Relaxed crystal structures

NaSrTaO4 (P4/nmm), relaxed in HSE06:
{"group": "P4/nmm", "origin": 2, "cell": {"a": 3.94, "c": 12.639}, "sites": [["Na", "2c", 0.25, 0.25, 0.0839], ["Sr", "2c", 0.25, 0.25, 0.3984], ["Ta", "2c", 0.25, 0.25, 0.76], ["O", "2c", 0.25, 0.25, 0.5913], ["O", "2c", 0.25, 0.25, 0.906], ["O", "4f", 0.75, 0.25, 0.2545]]}

Sr2LuTaO6 (R-3), relaxed in HSE06:
{"group": "R-3", "cell": {"a": 5.826, "c": 14.122}, "sites": [["Sr", "6c", 0, 0, 0.2526], ["Lu", "3a", 0, 0, 0], ["Ta", "3b", 0, 0, 0.5], ["O", "18f", 0.2453, 0.3533, 0.0862]]}

Sr2BiTaO6 (R3), relaxed in HSE06:
{"group": "R3", "cell": {"a": 5.905, "c": 15.108}, "sites": [["Sr", "3a", 0, 0, 0.271], ["Sr", "3a", 0, 0, 0.7756], ["Bi", "3a", 0, 0, 0.0079], ["Ta", "3a", 0, 0, 0.4983], ["O", "9b", 0.2724, 0.369, 0.0751], ["O", "9b", 0.7302, 0.6422, 0.8937]]}

TlSrTaO4 (P4/nmm), relaxed in HSE06:
{"group": "P4/nmm", "origin": 2, "cell": {"a": 3.952, "c": 14.32}, "sites": [["Tl", "2c", 0.25, 0.25, 0.0977], ["Sr", "2c", 0.25, 0.25, 0.4097], ["Ta", "2c", 0.25, 0.25, 0.7277], ["O", "2c", 0.25, 0.25, 0.5803], ["O", "2c", 0.25, 0.25, 0.858], ["O", "4f", 0.75, 0.25, 0.2851]]}

RbSrTaO4 (P4/nmm), relaxed in HSE06:
{"group": "P4/nmm", "origin": 2, "cell": {"a": 3.991, "c": 13.683}, "sites": [["Rb", "2c", 0.25, 0.25, 0.0948], ["Sr", "2c", 0.25, 0.25, 0.4054], ["Ta", "2c", 0.25, 0.25, 0.7365], ["O", "2c", 0.25, 0.25, 0.5832], ["O", "2c", 0.25, 0.25, 0.8721], ["O", "4f", 0.75, 0.25, 0.2758]]}

TlSrTaO4 (Cmc21), relaxed in HSE06:
{"group": "Cmc2_1", "cell": {"a": 3.933, "b": 19.094, "c": 5.784}, "sites": [["Tl", "4a", 0, 0.7428, 0.886], ["Sr", "4a", 0, 0.5745, 0.4189], ["Ta", "4a", 0, 0.0787, 0.9141], ["O", "4a", 0, -0.0076, 0.1352], ["O", "4a", 0, 0.1361, 0.1801], ["O", "4a", 0, 0.1504, 0.6882], ["O", "4a", 0, 0.5652, 0.9084]]}

TlSrTaO4 (Cmcm), relaxed in HSE06:
{"group": "Cmcm", "cell": {"a": 4.03, "b": 16.766, "c": 6.187}, "sites": [["Tl", "4c", 0, 0.4126, 0.25], ["Sr", "4c", 0, 0.7341, 0.25], ["Ta", "4c", 0, 0.081, 0.25], ["O", "4a", 0, 0, 0], ["O", "4c", 0, 0.5776, 0.25], ["O", "8f", 0, 0.1688, 0.0442]]}

SrTa2O6 (P4/mmm), relaxed in HSE06:
{"group": "P4/mmm", "cell": {"a": 3.927, "c": 7.955}, "sites": [["Sr", "1a", 0, 0, 0], ["Ta", "2h", 0.5, 0.5, 0.2605], ["O", "1c", 0.5, 0.5, 0], ["O", "1d", 0.5, 0.5, 0.5], ["O", "4i", 0, 0.5, 0.2334]]}

NeSrTa2O6 (P4/mmm), relaxed in HSE06:
{"group": "P4/mmm", "cell": {"a": 3.94, "c": 7.96}, "sites": [["Sr", "1a", 0, 0, 0], ["Ne", "1b", 0, 0, 0.5], ["Ta", "2h", 0.5, 0.5, 0.2596], ["O", "1c", 0.5, 0.5, 0], ["O", "1d", 0.5, 0.5, 0.5], ["O", "4i", 0, 0.5, 0.2321]]}

NeSrTa2O6 (P4/mmm), relaxed in HSE06:
{"group": "P4/mmm", "cell": {"a": 5.602, "c": 3.958}, "sites": [["Ne", "1a", 0, 0, 0], ["Sr", "1c", 0.5, 0.5, 0], ["Ta", "2e", 0, 0.5, 0.5], ["O", "2f", 0, 0.5, 0], ["O", "4k", 0.263, 0.263, 0.5]]}

NeSrTa2O6 (Amm2), relaxed in HSE06:
{"group": "Amm2", "cell": {"a": 3.901, "b": 5.826, "c": 11.422}, "sites": [["Sr", "2b", 0.5, 0, 0.61], ["Ne", "2b", 0.5, 0, 0.3743], ["Ta", "2a", 0, 0, 0.1393], ["Ta", "2a", 0, 0, 0.8707], ["O", "2b", 0.5, 0, 0.1315], ["O", "2b", 0.5, 0, 0.8483], ["O", "4d", 0, 0.2218, -0.0027], ["O", "4d", 0, 0.2696, 0.2339]]}
